Relaxed structures from a DFT study of MoO(CH3)Cl3 adsorbed on Mo(111)

They can include metastable forms and reference structures, such as a clean host or a free molecule. Learned potentials proposed many of the starting structures, and made any amorphous part.

A slab (CCl3H3Mo85O), relaxed in rev-vdW-DF2 with the first 42 atoms held:
93
Lattice="11.7814 0 0 -5.8907 10.203 0 0 0 27.5" pbc="T T F"
Mo 9.257 0.486 6
Mo 1.683 1.943 6
Mo 5.891 3.401 6
Mo -1.683 4.859 6
Mo 2.525 6.316 6
Mo 6.732 7.774 6
Mo -0.841 9.231 6
Mo 6.732 0.972 6.909
Mo -0.841 2.429 6.909
Mo 3.366 3.887 6.909
Mo 7.574 5.344 6.909
Mo 0 6.802 6.909
Mo 4.208 8.26 6.909
Mo -3.366 9.717 6.909
Mo 0 0 7.818
Mo 4.208 1.458 7.818
Mo 8.415 2.915 7.818
Mo 0.842 4.373 7.818
Mo 5.049 5.83 7.818
Mo -2.525 7.288 7.818
Mo 1.683 8.745 7.818
Mo 9.257 0.486 8.727
Mo 1.683 1.943 8.727
Mo 5.891 3.401 8.727
Mo -1.683 4.859 8.727
Mo 2.525 6.316 8.727
Mo 6.732 7.774 8.727
Mo -0.841 9.231 8.727
Mo 6.732 0.972 9.636
Mo -0.841 2.429 9.636
Mo 3.366 3.887 9.636
Mo 7.574 5.344 9.636
Mo 0 6.802 9.636
Mo 4.208 8.26 9.636
Mo -3.366 9.717 9.636
Mo 0 0 10.545
Mo 4.208 1.458 10.545
Mo 8.415 2.915 10.545
Mo 0.842 4.373 10.545
Mo 5.049 5.83 10.545
Mo -2.525 7.288 10.545
Mo 1.683 8.745 10.545
Mo 9.257 0.491 11.471
Mo 1.684 1.939 11.465
Mo 5.891 3.402 11.478
Mo -1.682 4.854 11.466
Mo 2.527 6.311 11.467
Mo 6.726 7.777 11.476
Mo -0.848 9.238 11.465
Mo 6.728 0.962 12.369
Mo -0.836 2.415 12.366
Mo 3.367 3.884 12.383
Mo 7.571 5.335 12.385
Mo 0 6.799 12.382
Mo 4.195 8.249 12.377
Mo -3.368 9.718 12.387
Mo 4.229 1.455 13.309
Mo 8.416 2.89 13.321
Mo 0.832 4.346 13.297
Mo 5.027 5.853 13.309
Mo -2.532 7.289 13.293
Mo 1.675 8.748 13.255
Mo 5.866 10.201 13.319
Mo 9.224 0.458 14.2
Mo 1.69 1.936 14.243
Mo 5.911 3.409 14.234
Mo -1.702 4.843 14.209
Mo 6.719 7.784 14.235
Mo 2.495 6.345 14.262
Mo -0.823 9.225 14.257
Mo 3.37 3.887 15.012
Mo 7.56 5.362 15.013
Mo -0.037 6.766 14.994
Mo -3.352 9.72 15.018
Mo 6.734 0.952 15.119
Mo -0.834 2.419 15.086
Mo 4.153 8.28 15.117
Mo -2.536 7.278 15.738
Mo 0.083 0.02 15.816
Mo 4.151 1.48 15.771
Mo 0.876 4.387 15.76
Mo 5.03 5.779 15.759
Mo 8.416 2.965 15.852
Mo 1.602 8.646 15.916
Mo 9.091 0.413 17.114
Cl 6.988 1.751 17.527
Cl -1.435 2.697 17.496
Cl 4.918 8.785 17.514
O 1.995 9.107 17.645
C 9.332 0.572 19.31
H 10.403 0.639 19.55
H 8.825 1.469 19.689
H 3.006 9.878 19.767

A slab (CCl3H3Mo85O), relaxed in rev-vdW-DF2 with the first 42 atoms held:
93
Lattice="11.7814 0 0 -5.8907 10.203 0 0 0 27.5" pbc="T T F"
Mo 9.257 0.486 6
Mo 1.683 1.943 6
Mo 5.891 3.401 6
Mo -1.683 4.859 6
Mo 2.525 6.316 6
Mo 6.732 7.774 6
Mo -0.841 9.231 6
Mo 6.732 0.972 6.909
Mo -0.841 2.429 6.909
Mo 3.366 3.887 6.909
Mo 7.574 5.344 6.909
Mo 0 6.802 6.909
Mo 4.208 8.26 6.909
Mo -3.366 9.717 6.909
Mo 0 0 7.818
Mo 4.208 1.458 7.818
Mo 8.415 2.915 7.818
Mo 0.842 4.373 7.818
Mo 5.049 5.83 7.818
Mo -2.525 7.288 7.818
Mo 1.683 8.745 7.818
Mo 9.257 0.486 8.727
Mo 1.683 1.943 8.727
Mo 5.891 3.401 8.727
Mo -1.683 4.859 8.727
Mo 2.525 6.316 8.727
Mo 6.732 7.774 8.727
Mo -0.841 9.231 8.727
Mo 6.732 0.972 9.636
Mo -0.841 2.429 9.636
Mo 3.366 3.887 9.636
Mo 7.574 5.344 9.636
Mo 0 6.802 9.636
Mo 4.208 8.26 9.636
Mo -3.366 9.717 9.636
Mo 0 0 10.545
Mo 4.208 1.458 10.545
Mo 8.415 2.915 10.545
Mo 0.842 4.373 10.545
Mo 5.049 5.83 10.545
Mo -2.525 7.288 10.545
Mo 1.683 8.745 10.545
Mo 9.26 0.49 11.475
Mo 1.684 1.939 11.472
Mo 5.89 3.4 11.475
Mo -1.689 4.86 11.466
Mo 2.534 6.315 11.467
Mo 6.729 7.774 11.468
Mo -0.848 9.235 11.466
Mo 6.73 0.971 12.385
Mo -0.842 2.44 12.376
Mo 3.36 3.886 12.369
Mo 7.571 5.337 12.382
Mo -0.001 6.796 12.383
Mo 4.21 8.256 12.388
Mo -3.381 9.713 12.369
Mo 0.004 0.015 13.319
Mo 4.18 1.462 13.319
Mo 8.443 2.918 13.31
Mo 0.844 4.371 13.258
Mo 5.032 5.807 13.308
Mo -2.546 7.303 13.3
Mo 1.682 8.743 13.294
Mo 9.266 0.486 14.231
Mo 1.672 1.975 14.202
Mo 5.883 3.368 14.23
Mo 6.714 7.765 14.246
Mo -0.853 9.244 14.211
Mo -1.653 4.865 14.26
Mo 2.501 6.294 14.251
Mo 6.748 0.967 15.011
Mo 7.563 5.329 15.013
Mo -0.02 6.842 14.997
Mo 4.195 8.235 15.016
Mo -0.802 2.458 15.118
Mo 3.343 3.879 15.117
Mo -3.388 9.706 15.091
Mo 1.67 8.747 15.739
Mo 8.373 2.946 15.763
Mo 5.087 5.853 15.768
Mo -2.546 7.241 15.762
Mo 5.847 10.114 15.819
Mo 4.242 1.42 15.855
Mo 0.785 4.482 15.912
Mo 1.694 2.112 17.113
Cl -0.758 1.547 17.516
Cl 3.906 3.266 17.527
Cl -2.844 10.087 17.499
O 0.991 3.909 17.643
C 1.71 1.829 19.31
H 1.234 0.868 19.552
H 2.742 1.822 19.688
H 1.152 2.655 19.764

A slab (CCl3H3Mo85O), relaxed in rev-vdW-DF2 with the first 42 atoms held:
93
Lattice="11.7814 0 0 -5.8907 10.203 0 0 0 27.5" pbc="T T F"
Mo 9.257 0.486 6
Mo 1.683 1.943 6
Mo 5.891 3.401 6
Mo -1.683 4.859 6
Mo 2.525 6.316 6
Mo 6.732 7.774 6
Mo -0.841 9.231 6
Mo 6.732 0.972 6.909
Mo -0.841 2.429 6.909
Mo 3.366 3.887 6.909
Mo 7.574 5.344 6.909
Mo 0 6.802 6.909
Mo 4.208 8.26 6.909
Mo -3.366 9.717 6.909
Mo 0 0 7.818
Mo 4.208 1.458 7.818
Mo 8.415 2.915 7.818
Mo 0.842 4.373 7.818
Mo 5.049 5.83 7.818
Mo -2.525 7.288 7.818
Mo 1.683 8.745 7.818
Mo 9.257 0.486 8.727
Mo 1.683 1.943 8.727
Mo 5.891 3.401 8.727
Mo -1.683 4.859 8.727
Mo 2.525 6.316 8.727
Mo 6.732 7.774 8.727
Mo -0.841 9.231 8.727
Mo 6.732 0.972 9.636
Mo -0.841 2.429 9.636
Mo 3.366 3.887 9.636
Mo 7.574 5.344 9.636
Mo 0 6.802 9.636
Mo 4.208 8.26 9.636
Mo -3.366 9.717 9.636
Mo 0 0 10.545
Mo 4.208 1.458 10.545
Mo 8.415 2.915 10.545
Mo 0.842 4.373 10.545
Mo 5.049 5.83 10.545
Mo -2.525 7.288 10.545
Mo 1.683 8.745 10.545
Mo 9.255 0.481 11.469
Mo 1.685 1.94 11.481
Mo 5.886 3.392 11.463
Mo -1.681 4.853 11.463
Mo 2.517 6.322 11.473
Mo 6.726 7.782 11.464
Mo -0.839 9.237 11.463
Mo 6.729 0.954 12.383
Mo -0.841 2.431 12.393
Mo 3.365 3.88 12.377
Mo 7.575 5.346 12.361
Mo -0.016 6.79 12.374
Mo 4.205 8.266 12.394
Mo -3.368 9.701 12.381
Mo 0.017 0.012 13.314
Mo 4.21 1.424 13.331
Mo 8.404 2.886 13.293
Mo 0.828 4.383 13.306
Mo 5.045 5.84 13.284
Mo -2.533 7.283 13.261
Mo 1.663 8.743 13.32
Mo 9.277 0.504 14.244
Mo 1.721 1.94 14.243
Mo 5.882 3.409 14.156
Mo -1.698 4.88 14.244
Mo 2.508 6.31 14.231
Mo 6.754 7.784 14.249
Mo -0.878 9.198 14.223
Mo -0.839 2.448 15.024
Mo 3.378 3.905 15.001
Mo 7.543 5.313 14.98
Mo 4.223 8.269 15.01
Mo 6.739 0.933 15.127
Mo -0.037 6.771 15.113
Mo -3.384 9.694 15.131
Mo 5.029 5.823 15.733
Mo 11.727 0.018 15.781
Mo 8.375 2.955 15.783
Mo 0.841 4.311 15.769
Mo 1.721 8.736 15.832
Mo 4.293 1.526 15.86
Mo -2.662 7.134 15.899
O 0.499 7.577 16.936
Mo -0.915 8.999 16.852
Cl 6.554 2.191 17.346
Cl 3.004 0.238 17.541
Cl -2.28 7.25 18.238
H 1.108 9.846 18.635
C 0.034 9.628 18.745
H 5.435 0.306 19.182
H -0.083 8.77 19.424

A slab (CCl3H3Mo85O), relaxed in rev-vdW-DF2 with the first 42 atoms held:
93
Lattice="11.7814 0 0 -5.8907 10.203 0 0 0 27.5" pbc="T T F"
Mo 9.257 0.486 6
Mo 1.683 1.943 6
Mo 5.891 3.401 6
Mo -1.683 4.859 6
Mo 2.525 6.316 6
Mo 6.732 7.774 6
Mo -0.841 9.231 6
Mo 6.732 0.972 6.909
Mo -0.841 2.429 6.909
Mo 3.366 3.887 6.909
Mo 7.574 5.344 6.909
Mo 0 6.802 6.909
Mo 4.208 8.26 6.909
Mo -3.366 9.717 6.909
Mo 0 0 7.818
Mo 4.208 1.458 7.818
Mo 8.415 2.915 7.818
Mo 0.842 4.373 7.818
Mo 5.049 5.83 7.818
Mo -2.525 7.288 7.818
Mo 1.683 8.745 7.818
Mo 9.257 0.486 8.727
Mo 1.683 1.943 8.727
Mo 5.891 3.401 8.727
Mo -1.683 4.859 8.727
Mo 2.525 6.316 8.727
Mo 6.732 7.774 8.727
Mo -0.841 9.231 8.727
Mo 6.732 0.972 9.636
Mo -0.841 2.429 9.636
Mo 3.366 3.887 9.636
Mo 7.574 5.344 9.636
Mo 0 6.802 9.636
Mo 4.208 8.26 9.636
Mo -3.366 9.717 9.636
Mo 0 0 10.545
Mo 4.208 1.458 10.545
Mo 8.415 2.915 10.545
Mo 0.842 4.373 10.545
Mo 5.049 5.83 10.545
Mo -2.525 7.288 10.545
Mo 1.683 8.745 10.545
Mo 9.258 0.483 11.472
Mo 1.686 1.939 11.473
Mo 5.891 3.396 11.47
Mo -1.681 4.855 11.468
Mo 2.518 6.323 11.466
Mo 6.727 7.784 11.464
Mo -0.837 9.238 11.467
Mo 6.726 0.959 12.391
Mo -0.842 2.421 12.385
Mo 3.369 3.885 12.383
Mo 7.575 5.34 12.394
Mo 0.001 6.8 12.4
Mo 4.204 8.25 12.368
Mo -3.361 9.71 12.364
Mo 5.036 5.841 13.249
Mo 4.193 1.431 13.306
Mo 8.401 2.921 13.289
Mo 0.842 4.384 13.294
Mo -2.527 7.306 13.254
Mo 1.702 8.739 13.316
Mo 5.897 10.173 13.321
Mo 9.273 0.486 14.222
Mo 1.656 1.933 14.216
Mo 6.742 7.765 14.193
Mo 5.863 3.408 14.251
Mo -1.691 4.882 14.257
Mo 2.562 6.311 14.264
Mo -0.856 9.179 14.268
Mo 6.722 0.963 15.01
Mo -0.851 2.444 15.002
Mo 3.354 3.865 15.014
Mo 7.557 5.354 15.025
Mo 0.013 6.802 15.031
Mo 4.226 8.233 15.11
Mo -3.362 9.688 15.092
Mo 8.398 2.897 15.731
Mo 0.833 4.376 15.736
Mo 4.223 1.468 15.762
Mo 5.058 5.729 15.848
Mo 1.66 8.766 15.777
Mo -0.04 0.069 15.872
Mo -2.55 7.199 15.92
Mo 6.712 7.981 17.192
Cl 1.983 0.087 17.431
Cl 4.325 9.005 17.483
O -3.267 7.319 17.626
Cl 5.712 5.883 18.128
C 6.588 8.478 19.363
H -5.425 9.541 19.509
H -4.208 8.249 19.787
H 5.814 7.874 19.851

A slab (CCl3H3Mo85O), relaxed in rev-vdW-DF2 with the first 42 atoms held:
93
Lattice="11.7814 0 0 -5.8907 10.203 0 0 0 27.5" pbc="T T F"
Mo 9.257 0.486 6
Mo 1.683 1.943 6
Mo 5.891 3.401 6
Mo -1.683 4.859 6
Mo 2.525 6.316 6
Mo 6.732 7.774 6
Mo -0.841 9.231 6
Mo 6.732 0.972 6.909
Mo -0.841 2.429 6.909
Mo 3.366 3.887 6.909
Mo 7.574 5.344 6.909
Mo 0 6.802 6.909
Mo 4.208 8.26 6.909
Mo -3.366 9.717 6.909
Mo 0 0 7.818
Mo 4.208 1.458 7.818
Mo 8.415 2.915 7.818
Mo 0.842 4.373 7.818
Mo 5.049 5.83 7.818
Mo -2.525 7.288 7.818
Mo 1.683 8.745 7.818
Mo 9.257 0.486 8.727
Mo 1.683 1.943 8.727
Mo 5.891 3.401 8.727
Mo -1.683 4.859 8.727
Mo 2.525 6.316 8.727
Mo 6.732 7.774 8.727
Mo -0.841 9.231 8.727
Mo 6.732 0.972 9.636
Mo -0.841 2.429 9.636
Mo 3.366 3.887 9.636
Mo 7.574 5.344 9.636
Mo 0 6.802 9.636
Mo 4.208 8.26 9.636
Mo -3.366 9.717 9.636
Mo 0 0 10.545
Mo 4.208 1.458 10.545
Mo 8.415 2.915 10.545
Mo 0.842 4.373 10.545
Mo 5.049 5.83 10.545
Mo -2.525 7.288 10.545
Mo 1.683 8.745 10.545
Mo 9.251 0.48 11.472
Mo 1.691 1.938 11.456
Mo 5.894 3.398 11.475
Mo -1.685 4.862 11.471
Mo 2.526 6.324 11.469
Mo 6.735 7.775 11.47
Mo -0.839 9.237 11.451
Mo 6.735 0.957 12.403
Mo -0.858 2.421 12.37
Mo 3.364 3.883 12.374
Mo 7.571 5.35 12.385
Mo -0.007 6.817 12.379
Mo 4.21 8.26 12.39
Mo -3.352 9.696 12.367
Mo 4.222 1.436 13.314
Mo 8.399 2.898 13.308
Mo 0.817 4.382 13.269
Mo 5.046 5.834 13.305
Mo -2.507 7.296 13.297
Mo 1.664 8.741 13.31
Mo -5.882 10.191 13.293
Mo 1.663 1.937 14.134
Mo 5.875 3.389 14.237
Mo -1.698 4.895 14.233
Mo 2.503 6.327 14.219
Mo 6.74 7.773 14.244
Mo 9.21 0.431 14.269
Mo -0.833 9.194 14.254
Mo -0.848 2.408 14.976
Mo 3.324 3.887 14.979
Mo 7.567 5.355 15.017
Mo 4.238 8.251 15.027
Mo -3.395 9.698 15.093
Mo 6.756 1.028 15.158
Mo 0.007 6.729 15.16
Mo 5.046 5.839 15.746
Mo -0.011 0.077 15.796
Mo 4.099 1.482 15.819
Mo 8.454 2.953 15.764
Mo 0.863 4.25 15.771
Mo -2.558 7.255 15.918
Mo 1.742 8.698 15.927
Mo -0.68 9.274 16.774
O 5.718 0.974 16.971
Cl 1.926 0.399 17.399
Cl 0.424 5.79 17.536
H 2.126 9.768 17.995
C 1.283 9.04 18.084
Cl -2.05 7.831 18.229
H 1.665 8.067 18.439
H 0.638 9.454 18.878
